Relaxed point defects in Mg3N2 (Ia-3)

Each is one defect in a periodic cell, named by the atoms that it adds and removes. Nearby atoms may have rearranged, and its site needn't be the most stable one. Unless it was free, the lattice is the bulk crystal's, which may come from another functional.

Ir in place of one Mg atom (IrMg47N32, atomic moments summing to 0.8 μB), relaxed in HSE06:
80
Lattice="0 0 -9.9319 0 9.9319 0 9.9319 0 0" pbc="T T T"
N 7.465 7.132 -9.929
N 2.525 7.7 -9.875
N 5.014 9.906 -9.901
Mg 3.59 1.297 -8.987
Mg 6.345 3.648 -8.969
Mg 8.571 8.615 -8.959
Mg 1.392 6.256 -8.937
Mg 8.971 1.377 -8.632
Mg 0.975 3.569 -8.631
Mg 8.618 5.938 -8.561
Mg 5.936 6.344 -8.618
Mg 4.017 8.542 -8.588
Mg 1.333 8.94 -8.564
Mg 6.297 0.967 -8.545
Mg 3.647 3.982 -8.549
N 4.956 2.473 -7.758
N 0.004 7.455 -7.756
N 2.793 0.004 -7.455
N 7.122 4.98 -7.465
N 7.778 0.014 -7.435
N 2.168 4.941 -7.433
N 9.909 2.506 -7.191
N 4.975 7.449 -7.125
Mg 1.301 1.006 -6.453
Mg 8.578 4.025 -6.38
Mg 4.01 1.342 -6.288
Mg 5.909 3.6 -6.29
Mg 3.638 5.934 -6.339
Mg 0.966 6.365 -6.277
Mg 8.963 8.571 -6.29
Mg 6.288 8.979 -6.337
Mg 8.586 1.39 -5.904
Mg 1.266 3.648 -5.896
Mg 6.342 6.294 -5.935
Mg 3.583 8.61 -5.928
N 0.064 0.048 -4.971
N 2.422 2.142 -4.972
N 7.383 2.814 -4.999
N 4.941 4.967 -4.966
N 9.884 5.041 -5.005
N 2.474 7.164 -4.959
N 7.466 7.794 -4.964
N 4.943 9.931 -4.962
Mg 6.301 1.326 -4.013
Mg 3.571 3.656 -3.98
Mg 8.544 6.301 -3.997
Mg 1.439 8.696 -3.926
Ir 0.742 1.646 -3.829
Mg 8.961 3.586 -3.745
Mg 6.268 3.998 -3.598
Mg 1.298 5.977 -3.597
Mg 3.984 6.358 -3.647
Mg 5.936 8.561 -3.646
Mg 8.638 8.969 -3.554
Mg 3.561 0.936 -3.538
N 4.936 2.474 -2.796
N 9.93 7.47 -2.781
N 7.146 0.008 -2.49
N 2.772 4.97 -2.49
N 7.76 4.965 -2.5
N 2.322 9.763 -2.373
N 0.001 2.488 -2.182
N 5.012 7.414 -2.17
Mg 8.625 0.926 -1.357
Mg 1.335 4.011 -1.359
Mg 6.292 5.922 -1.381
Mg 5.933 1.365 -1.324
Mg 3.997 3.572 -1.313
Mg 8.969 6.355 -1.319
Mg 1.041 8.504 -1.291
Mg 3.739 8.886 -1.318
Mg 1.444 1.254 -1.103
Mg 8.527 3.672 -0.999
Mg 3.601 6.249 -0.958
Mg 6.391 8.604 -0.968
N 7.459 2.177 -0.022
N 2.482 2.772 -0.026
N 4.972 4.946 -0.002
N 0.002 4.955 -0.015
N 0.021 9.917 -0.014

Ir in place of one Mg atom (IrMg47N32, charge -1), relaxed in HSE06:
80
Lattice="0 0 -9.9319 0 9.9319 0 9.9319 0 0" pbc="T T T"
N 7.466 7.127 -9.925
N 2.531 7.692 -9.878
N 5.022 9.897 -9.905
Mg 3.596 1.286 -8.983
Mg 6.343 3.638 -8.963
Mg 8.576 8.609 -8.954
Mg 1.396 6.252 -8.935
Mg 8.975 1.365 -8.613
Mg 0.98 3.563 -8.614
Mg 8.626 5.932 -8.553
Mg 5.941 6.336 -8.616
Mg 4.022 8.535 -8.591
Mg 1.336 8.938 -8.553
Mg 6.302 0.96 -8.543
Mg 3.648 3.972 -8.543
N 4.964 2.469 -7.762
N 0.009 7.438 -7.762
N 7.126 4.971 -7.463
N 2.815 9.916 -7.471
N 7.774 0.002 -7.44
N 2.174 4.938 -7.43
N 9.912 2.501 -7.178
N 4.98 7.436 -7.128
Mg 1.334 0.973 -6.387
Mg 8.581 4.009 -6.37
Mg 4.005 1.341 -6.289
Mg 5.908 3.59 -6.286
Mg 3.64 5.925 -6.334
Mg 0.971 6.352 -6.275
Mg 8.988 8.573 -6.29
Mg 6.3 8.971 -6.335
Mg 8.643 1.379 -5.85
Mg 1.265 3.606 -5.857
Mg 6.347 6.286 -5.931
Mg 3.592 8.605 -5.932
N 2.465 2.117 -5.021
N 7.375 2.809 -4.997
N 4.944 4.961 -4.964
N 9.881 5.046 -5.001
N 2.487 7.154 -4.957
N 7.465 7.784 -4.969
N 0.097 9.91 -5.048
N 4.952 9.917 -4.964
Mg 6.293 1.318 -4.014
Mg 3.548 3.631 -3.99
Mg 8.547 6.318 -3.988
Mg 1.44 8.713 -3.948
Ir 0.694 1.657 -3.702
Mg 8.964 3.584 -3.725
Mg 3.525 0.947 -3.559
Mg 6.264 3.992 -3.595
Mg 1.302 5.981 -3.593
Mg 3.991 6.348 -3.645
Mg 5.957 8.554 -3.647
Mg 8.686 9.033 -3.587
N 4.936 2.471 -2.791
N 0 7.472 -2.776
N 7.145 0.001 -2.49
N 2.778 4.973 -2.484
N 7.756 4.968 -2.493
N 2.331 9.754 -2.37
N 5.022 7.405 -2.169
N 9.908 2.524 -2.087
Mg 8.641 0.928 -1.368
Mg 1.333 4 -1.36
Mg 6.295 5.918 -1.376
Mg 5.938 1.358 -1.324
Mg 3.996 3.567 -1.315
Mg 8.975 6.355 -1.314
Mg 1.045 8.509 -1.296
Mg 3.75 8.881 -1.325
Mg 1.446 1.255 -1.092
Mg 8.529 3.672 -0.973
Mg 3.604 6.245 -0.959
Mg 6.401 8.601 -0.972
N 7.453 2.171 -0.012
N 2.494 2.77 -0.014
N 4.975 4.941 0
N 0.007 4.96 -0.002
N 0.025 9.906 -0.003

Ir in place of one Mg atom (IrMg47N32, charge -2, atomic moments summing to 0.9 μB), relaxed in HSE06:
80
Lattice="0 0 -9.9319 0 9.9319 0 9.9319 0 0" pbc="T T T"
N 0.004 4.972 -9.914
N 4.973 4.962 -9.928
N 7.461 7.131 -9.926
N 2.514 7.721 -9.883
N 0.019 9.917 -9.92
N 4.996 9.903 -9.89
Mg 3.587 1.299 -8.981
Mg 6.352 3.645 -8.977
Mg 8.57 8.618 -8.964
Mg 1.387 6.278 -8.94
Mg 6.304 0.972 -8.556
Mg 8.983 1.369 -8.611
Mg 0.981 3.576 -8.615
Mg 8.625 5.936 -8.551
Mg 5.942 6.345 -8.616
Mg 4.003 8.55 -8.589
Mg 3.656 3.984 -8.549
Mg 1.32 8.974 -8.524
N 4.993 2.487 -7.81
N 9.931 7.435 -7.762
N 2.817 0.001 -7.452
N 2.186 4.977 -7.452
N 7.135 4.985 -7.465
N 7.757 9.927 -7.443
N 0.001 2.504 -7.155
N 4.977 7.448 -7.137
Mg 8.589 3.994 -6.362
Mg 1.397 1.033 -6.271
Mg 4.08 1.376 -6.32
Mg 5.89 3.617 -6.298
Mg 3.652 5.946 -6.334
Mg 0.972 6.36 -6.272
Mg 8.948 8.527 -6.299
Mg 6.285 8.976 -6.328
Mg 1.362 3.647 -5.898
Mg 6.352 6.298 -5.93
Mg 3.582 8.628 -5.925
Mg 8.63 1.354 -5.843
N 2.688 2.293 -5.15
N 0.104 9.77 -5.128
N 7.342 2.829 -5.029
N 4.982 5.024 -4.956
N 9.911 5.002 -4.989
N 2.491 7.142 -4.956
N 4.957 9.917 -4.969
N 7.45 7.768 -4.95
Mg 6.298 1.322 -3.994
Mg 3.624 3.68 -4.023
Mg 8.556 6.287 -3.98
Mg 1.419 8.651 -3.94
Mg 8.995 3.518 -3.716
Mg 3.47 1.026 -3.63
Ir 0.262 1.244 -3.612
Mg 6.293 4.004 -3.606
Mg 1.309 5.944 -3.585
Mg 3.993 6.363 -3.638
Mg 5.922 8.561 -3.633
Mg 8.642 9.005 -3.54
N 4.957 2.5 -2.777
N 0.01 7.43 -2.76
N 2.793 4.98 -2.478
N 7.756 4.964 -2.483
N 7.052 9.898 -2.451
N 2.319 9.798 -2.403
N 4.995 7.407 -2.153
N 0.015 2.581 -2.071
Mg 8.633 0.927 -1.422
Mg 1.326 4.02 -1.36
Mg 6.288 5.919 -1.379
Mg 5.918 1.354 -1.317
Mg 3.998 3.586 -1.32
Mg 8.974 6.338 -1.306
Mg 1.017 8.553 -1.301
Mg 3.729 8.916 -1.339
Mg 1.415 1.294 -1.103
Mg 8.556 3.651 -0.976
Mg 3.597 6.267 -0.954
Mg 6.363 8.6 -0.955
N 7.453 2.17 -0.011
N 2.496 2.786 -0.013

Ir in place of one Mg atom (IrMg47N32, charge -3), loosely relaxed in HSE06:
80
Lattice="0 0 -9.9319 0 9.9319 0 9.9319 0 0" pbc="T T T"
N 0.006 4.984 -9.901
N 4.975 4.969 -9.921
N 7.452 7.13 -9.926
N 2.513 7.724 -9.884
N 0.021 9.917 -9.907
N 4.994 9.899 -9.892
Mg 3.588 1.296 -8.983
Mg 6.354 3.645 -8.974
Mg 8.571 8.617 -8.978
Mg 1.381 6.284 -8.937
Mg 6.303 0.969 -8.56
Mg 8.973 1.362 -8.61
Mg 0.98 3.574 -8.618
Mg 5.943 6.346 -8.613
Mg 3.999 8.549 -8.591
Mg 3.655 3.984 -8.545
Mg 8.625 5.933 -8.548
Mg 1.315 8.982 -8.506
N 4.995 2.489 -7.812
N 9.926 7.42 -7.774
N 2.837 0.002 -7.453
N 2.188 4.981 -7.452
N 7.133 4.983 -7.461
N 7.737 9.903 -7.458
N 0.004 2.503 -7.162
N 4.97 7.44 -7.14
Mg 4.089 1.373 -6.324
Mg 5.886 3.611 -6.291
Mg 8.584 3.972 -6.35
Mg 3.649 5.941 -6.325
Mg 0.97 6.366 -6.265
Mg 8.935 8.505 -6.318
Mg 6.279 8.966 -6.327
Mg 1.406 1.007 -6.231
Mg 1.354 3.637 -5.896
Mg 6.35 6.295 -5.927
Mg 3.576 8.622 -5.924
Mg 8.682 1.328 -5.789
N 2.714 2.315 -5.168
N 0.134 9.686 -5.203
N 7.333 2.819 -5.032
N 4.989 5.026 -4.951
N 9.911 4.995 -4.989
N 4.952 9.91 -4.971
N 2.503 7.129 -4.949
N 7.441 7.753 -4.948
Mg 6.293 1.317 -3.994
Mg 3.636 3.683 -4.018
Mg 8.558 6.275 -3.97
Mg 1.411 8.646 -3.955
Mg 9.037 3.436 -3.704
Mg 3.438 1.038 -3.638
Ir 0.327 1.191 -3.619
Mg 6.31 3.997 -3.605
Mg 1.311 5.934 -3.582
Mg 3.997 6.364 -3.632
Mg 5.93 8.558 -3.631
Mg 8.679 9.045 -3.576
N 4.958 2.502 -2.768
N 0.015 7.406 -2.753
N 2.805 4.982 -2.471
N 7.748 4.965 -2.473
N 7.043 9.896 -2.457
N 2.313 9.806 -2.401
N 4.994 7.409 -2.146
N 0.03 2.615 -2.022
Mg 8.674 0.955 -1.492
Mg 1.329 4.026 -1.35
Mg 6.287 5.919 -1.378
Mg 5.93 1.35 -1.317
Mg 4.003 3.588 -1.312
Mg 8.973 6.332 -1.302
Mg 1.001 8.58 -1.314
Mg 3.721 8.925 -1.343
Mg 1.408 1.324 -1.12
Mg 8.567 3.645 -0.971
Mg 3.595 6.27 -0.951
Mg 6.368 8.608 -0.959
N 7.44 2.174 -0.006
N 2.517 2.792 -0.001
